Relaxed crystal structures

BaLaNiO4 (P4/mmm), relaxed in r2SCAN:
{"group": "P4/mmm", "cell": {"a": 3.865, "c": 13.138}, "sites": [["Ni", "1a", 0, 0, 0], ["Ni", "1d", 0.5, 0.5, 0.5], ["La", "2h", 0.5, 0.5, 0.1366], ["Ba", "2g", 0, 0, 0.3558], ["O", "2f", 0, 0.5, 0], ["O", "2e", 0, 0.5, 0.5], ["O", "2g", 0, 0, 0.1457], ["O", "2h", 0.5, 0.5, 0.3059]]}

BaLaAlO4 (P4/mmm), relaxed in r2SCAN:
{"group": "P4/mmm", "cell": {"a": 3.819, "c": 13.147}, "sites": [["Al", "1a", 0, 0, 0], ["Al", "1d", 0.5, 0.5, 0.5], ["La", "2h", 0.5, 0.5, 0.1399], ["Ba", "2g", 0, 0, 0.3538], ["O", "2f", 0, 0.5, 0], ["O", "2e", 0, 0.5, 0.5], ["O", "2g", 0, 0, 0.1463], ["O", "2h", 0.5, 0.5, 0.3148]]}

Ba2NiTaO6 (R-3m), relaxed in r2SCAN:
{"group": "R-3m", "cell": {"a": 5.808, "c": 28.571}, "sites": [["Ba", "6c", 0, 0, 0.1312], ["Ba", "6c", 0, 0, 0.2863], ["Ni", "3a", 0, 0, 0], ["Ni", "3b", 0, 0, 0.5], ["Ta", "6c", 0, 0, 0.4077], ["O", "18h", 0.4811, 0.5189, 0.1259], ["O", "18h", 0.169, 0.338, 0.0415]]}

Ba2NiTiO6 (R-3m), relaxed in r2SCAN:
{"group": "R-3m", "cell": {"a": 5.662, "c": 27.614}, "sites": [["Ba", "6c", 0, 0, 0.129], ["Ba", "6c", 0, 0, 0.2864], ["Ni", "3a", 0, 0, 0], ["Ni", "3b", 0, 0, 0.5], ["Ti", "6c", 0, 0, 0.4076], ["O", "18h", 0.4811, 0.5189, 0.1238], ["O", "18h", 0.1625, 0.325, 0.0389]]}

Ba2NiNbO6 (R-3m), relaxed in r2SCAN:
{"group": "R-3m", "cell": {"a": 5.806, "c": 28.495}, "sites": [["Ba", "6c", 0, 0, 0.1315], ["Ba", "6c", 0, 0, 0.2852], ["Ni", "3a", 0, 0, 0], ["Ni", "3b", 0, 0, 0.5], ["Nb", "6c", 0, 0, 0.4071], ["O", "18h", 0.4814, 0.5186, 0.126], ["O", "18h", 0.1687, 0.3374, 0.0414]]}

Ba2NiTaO6 (R3m), relaxed in r2SCAN:
{"group": "R3m", "cell": {"a": 5.777, "c": 28.674}, "sites": [["Ba", "3a", 0, 0, 0.128], ["Ba", "3a", 0, 0, 0.8602], ["Ba", "3a", 0, 0, 0.2835], ["Ba", "3a", 0, 0, 0.7192], ["Ta", "3a", 0, 0, -0.0022], ["Ni", "3a", 0, 0, 0.4916], ["Ni", "3a", 0, 0, 0.4039], ["Ta", "3a", 0, 0, 0.5826], ["O", "9b", 0.4824, 0.5176, 0.1201], ["O", "9b", 0.5172, 0.4828, 0.8686], ["O", "9b", 0.1636, 0.3272, 0.0303], ["O", "9b", 0.8349, 0.6698, 0.9507]]}
